Relaxed structures from a DFT study of a free-standing (011) film of 8 cation layers cut from antipolar orthorhombic (Pbca) HfO2; indexed on a 10.0 × 5.2 × 5.0 Å cell, with 3 H2O taken up on each face per 72 Å² cell

They can include metastable forms, forms that only their symmetry keeps from distorting, and reference structures, such as a clean host or a free molecule. Many lattices were held, and may come from another functional. Learned potentials proposed many of the starting structures, and made any amorphous part.

A film (12 H, 32 Hf and 70 O atoms), relaxed in r2SCAN+rVV10:
114
Lattice="7.2538 0 0 0 9.9764 0 0 0 32.3" pbc="T T F"
H 3.541 1.074 7.024
H 3.541 7.251 7.32
O 2.965 1.133 7.785
O 4.072 6.797 7.979
H 7.219 2.872 8.064
O 6.565 2.325 8.505
O 1.325 7.053 8.831
H 1.286 8.025 8.787
H 5.404 7.845 8.991
H 4.552 3.093 9.057
Hf 3.06 1.068 9.724
Hf 3.184 6.14 9.663
O 5.006 0.287 9.807
O 3.97 2.969 9.827
O 1.541 4.87 9.843
O 5.983 7.859 9.781
O 1.36 9.764 9.778
O 5.195 5.25 9.866
Hf 6.939 1.07 10.006
Hf 7.094 6.083 10.017
O 1.406 2.167 10.582
O 3.235 7.837 10.703
Hf 4.961 8.845 11.44
Hf 5.011 3.899 11.489
O 6.057 2.125 11.598
O 6.953 4.721 11.617
O 3.314 5.21 11.611
O 0.525 7.097 11.617
O 3.312 0.174 11.676
Hf 1.656 3.844 11.703
Hf 1.603 8.843 11.721
O 6.931 9.705 11.718
O 3.349 2.849 12.457
O 5.157 7.094 12.52
Hf 6.83 1.169 13.334
Hf 6.866 6.141 13.316
O 1.498 0.241 13.381
O 0.673 2.883 13.424
O 2.44 7.884 13.419
O 5.1 9.763 13.391
O 5.236 4.755 13.462
O 1.586 5.231 13.466
Hf 3.51 6.155 13.534
Hf 3.463 1.156 13.58
O 5.19 2.105 14.343
O 7.021 7.889 14.341
Hf 1.457 3.844 15.111
Hf 1.488 8.831 15.098
O 3.387 4.761 15.186
O 6.997 5.223 15.221
O 4.336 7.085 15.235
O 7.095 0.239 15.277
O 2.513 2.099 15.256
Hf 5.378 8.836 15.349
O 3.449 9.746 15.301
Hf 5.346 3.844 15.398
O 7.068 2.897 16.148
O 1.643 7.092 16.155
Hf 3.365 6.144 16.905
O 5.262 0.243 17.002
Hf 3.333 1.152 16.954
O 6.198 7.889 17.047
O 1.616 9.749 17.027
O 4.376 2.903 17.069
O 1.715 4.765 17.082
O 5.325 5.228 17.117
Hf 7.223 1.158 17.205
Hf 0 6.145 17.192
O 1.69 2.099 17.962
O 3.521 7.883 17.961
Hf 5.248 8.832 18.724
Hf 5.201 3.834 18.769
O 7.125 4.757 18.837
O 3.476 5.234 18.841
O 3.612 0.226 18.912
O 6.271 2.105 18.885
O 0.785 7.106 18.879
O 7.213 9.747 18.922
Hf 1.845 3.847 18.987
Hf 1.882 8.819 18.97
O 3.555 2.895 19.784
O 5.363 7.14 19.847
O 1.781 0.283 20.585
Hf 7.109 1.145 20.583
Hf 7.056 6.145 20.6
O 5.399 9.815 20.628
O 0.933 2.892 20.686
O 5.398 4.779 20.692
O 1.759 5.267 20.686
O 2.655 7.863 20.706
Hf 3.701 6.09 20.814
Hf 3.75 1.144 20.864
O 5.476 2.151 21.602
O 0.052 7.822 21.721
Hf 1.617 3.905 22.286
Hf 1.773 8.919 22.297
O 3.517 4.738 22.437
O 0.098 0.225 22.524
O 2.728 2.129 22.523
O 7.171 5.119 22.461
O 4.742 7.02 22.477
O 3.705 9.702 22.497
Hf 5.529 3.849 22.64
Hf 5.652 8.921 22.578
H 4.159 6.896 23.246
H 3.306 2.143 23.313
H 0.171 1.962 23.514
O 0.133 2.934 23.471
O 2.148 7.661 23.796
H 1.494 7.114 24.237
O 4.642 3.198 24.327
O 5.749 8.862 24.517
H 5.173 2.745 24.986
H 5.17 8.912 25.276

A film (12 H, 32 Hf and 70 O atoms), relaxed in r2SCAN+rVV10:
114
Lattice="7.2538 0 0 0 9.9764 0 0 0 32.1" pbc="T T F"
H 3.562 1.065 7.007
H 3.545 7.219 7.284
O 2.978 1.122 7.761
O 4.078 6.77 7.945
H 7.229 2.856 8.025
O 6.577 2.312 8.473
O 1.335 7.047 8.804
H 1.297 8.019 8.76
H 4.559 3.09 9.03
H 5.418 7.844 8.963
Hf 3.194 6.133 9.637
Hf 3.07 1.062 9.701
O 5.017 0.28 9.782
O 3.979 2.964 9.802
O 1.551 4.864 9.818
O 5.206 5.245 9.843
O 5.993 7.853 9.754
O 1.37 9.759 9.753
Hf 6.949 1.064 9.979
Hf 7.105 6.077 9.991
O 1.416 2.161 10.558
O 3.246 7.832 10.674
Hf 4.972 8.839 11.414
Hf 5.021 3.893 11.465
O 6.067 2.12 11.571
O 6.963 4.716 11.592
O 3.324 5.204 11.586
O 0.535 7.091 11.591
O 3.323 0.168 11.651
Hf 1.666 3.838 11.678
Hf 1.613 8.837 11.694
O 6.941 9.699 11.692
O 3.359 2.843 12.432
O 5.167 7.088 12.494
Hf 6.841 1.164 13.306
Hf 6.877 6.136 13.291
O 1.508 0.235 13.355
O 0.683 2.877 13.398
O 5.246 4.75 13.437
O 1.596 5.226 13.441
O 2.452 7.878 13.392
O 5.111 9.757 13.365
Hf 3.52 6.149 13.509
Hf 3.474 1.15 13.554
O 5.201 2.099 14.315
O 7.032 7.884 14.314
Hf 1.467 3.837 15.085
Hf 1.499 8.824 15.073
O 7.107 0.233 15.25
O 2.521 2.091 15.23
O 3.396 4.755 15.16
O 7.007 5.218 15.195
O 4.345 7.08 15.209
Hf 5.389 8.83 15.321
O 3.46 9.74 15.274
Hf 5.357 3.837 15.371
O 7.078 2.89 16.121
O 1.653 7.084 16.127
Hf 3.341 1.144 16.928
Hf 3.373 6.138 16.878
O 5.272 0.236 16.976
O 4.383 2.896 17.039
O 6.209 7.883 17.019
O 1.628 9.738 17.002
O 1.722 4.758 17.055
O 5.334 5.222 17.089
Hf 7.237 1.15 17.176
Hf 0.01 6.139 17.166
O 1.699 2.091 17.935
O 3.529 7.873 17.944
Hf 5.209 3.826 18.738
Hf 5.259 8.829 18.692
O 6.283 2.102 18.85
O 7.133 4.754 18.811
O 3.481 5.226 18.81
O 3.616 0.217 18.886
O 0.797 7.1 18.853
O 7.234 9.743 18.894
Hf 1.852 3.839 18.961
Hf 1.894 8.81 18.957
O 3.562 2.89 19.754
O 5.372 7.139 19.819
Hf 7.116 1.146 20.549
O 1.792 0.285 20.577
Hf 7.058 6.139 20.574
O 5.417 9.815 20.58
O 0.942 2.89 20.662
O 5.4 4.769 20.657
O 1.765 5.261 20.658
O 2.661 7.852 20.707
Hf 3.762 1.135 20.835
Hf 3.704 6.082 20.773
O 5.483 2.147 21.564
O 0.076 7.824 21.691
Hf 1.623 3.907 22.264
Hf 1.75 8.941 22.286
O 3.522 4.756 22.416
O 7.172 5.108 22.421
O 4.783 6.993 22.423
O 0.076 0.241 22.493
O 2.741 2.131 22.497
Hf 5.649 8.912 22.544
O 3.734 9.702 22.457
Hf 5.539 3.837 22.604
H 3.313 2.137 23.291
H 4.409 6.686 23.258
O 0.136 2.926 23.437
H 0.171 1.953 23.466
O 1.96 8.058 24.031
O 4.652 3.227 24.303
O 5.749 8.781 24.487
H 2.623 8.174 24.714
H 5.173 2.776 24.972
H 6.491 8.76 25.093

A film (12 H, 32 Hf and 70 O atoms), relaxed in r2SCAN+rVV10:
114
Lattice="7.2538 0 0 0 9.9764 0 0 0 31.9" pbc="T T F"
H 2.233 1.206 6.986
H 3.563 7.224 7.112
H 6.114 1.77 7.342
O 2.979 1.191 7.587
O 4.082 6.767 7.78
O 6.775 1.891 8.025
O 1.339 7.053 8.64
H 1.305 8.027 8.612
H 4.317 3.29 8.81
H 5.409 7.831 8.785
Hf 3.079 1.064 9.53
Hf 3.189 6.141 9.471
O 4.993 0.275 9.618
O 3.946 2.983 9.646
O 1.556 4.869 9.65
O 5.985 7.845 9.576
O 1.4 9.734 9.581
O 5.206 5.22 9.654
Hf 6.979 1.032 9.784
Hf 7.104 6.071 9.809
O 1.396 2.154 10.376
O 3.244 7.828 10.513
Hf 4.965 8.841 11.239
Hf 5.023 3.894 11.298
O 6.068 2.125 11.363
O 6.963 4.716 11.414
O 3.328 5.208 11.416
O 0.532 7.086 11.412
O 3.31 0.16 11.493
Hf 1.669 3.837 11.497
Hf 1.611 8.83 11.526
O 6.935 9.691 11.495
O 3.355 2.835 12.249
O 5.166 7.087 12.321
Hf 6.834 1.167 13.113
Hf 6.876 6.136 13.112
O 1.494 0.233 13.179
O 0.678 2.876 13.216
O 2.445 7.875 13.224
O 5.113 9.76 13.186
O 5.246 4.75 13.262
O 1.595 5.221 13.261
Hf 3.518 6.15 13.334
Hf 3.468 1.147 13.38
O 5.199 2.104 14.126
O 7.029 7.884 14.138
Hf 1.463 3.838 14.906
Hf 1.491 8.827 14.898
O 3.393 4.755 14.983
O 7.005 5.218 15.018
O 4.343 7.082 15.035
O 7.1 0.238 15.07
O 2.516 2.092 15.053
Hf 5.387 8.832 15.143
O 3.457 9.74 15.096
Hf 5.355 3.837 15.194
O 7.074 2.891 15.942
O 1.65 7.085 15.952
Hf 3.369 6.139 16.7
O 5.267 0.237 16.799
Hf 3.337 1.145 16.751
O 6.208 7.886 16.842
O 1.624 9.739 16.825
O 4.381 2.895 16.859
O 1.719 4.758 16.877
O 5.331 5.223 16.912
Hf 7.233 1.15 16.997
Hf 0.007 6.14 16.988
O 1.695 2.092 17.757
O 3.525 7.873 17.768
Hf 5.256 8.83 18.515
Hf 5.206 3.828 18.561
O 7.129 4.756 18.634
O 3.478 5.227 18.633
O 3.611 0.217 18.709
O 6.279 2.103 18.671
O 0.793 7.101 18.678
O 7.23 9.744 18.716
Hf 1.848 3.84 18.783
Hf 1.89 8.81 18.781
O 3.559 2.89 19.574
O 5.369 7.141 19.644
O 1.788 0.286 20.401
Hf 7.112 1.147 20.37
Hf 7.055 6.14 20.397
O 5.414 9.816 20.403
O 0.939 2.891 20.483
O 5.397 4.769 20.479
O 1.762 5.261 20.481
O 2.657 7.852 20.531
Hf 3.701 6.083 20.596
Hf 3.759 1.136 20.657
O 5.479 2.148 21.384
O 0.074 7.824 21.518
Hf 1.62 3.906 22.086
Hf 1.746 8.944 22.111
O 3.519 4.757 22.24
O 7.169 5.108 22.244
O 4.779 6.994 22.248
O 0.071 0.242 22.316
O 2.738 2.132 22.32
O 3.73 9.702 22.278
Hf 5.536 3.837 22.425
Hf 5.645 8.913 22.368
H 3.314 2.144 23.111
H 4.405 6.686 23.083
H 0.167 1.951 23.283
O 0.133 2.924 23.255
O 1.951 8.076 23.864
O 4.645 3.214 24.118
O 5.743 8.786 24.312
H 2.613 8.196 24.548
H 5.165 2.758 24.785
H 6.487 8.77 24.914
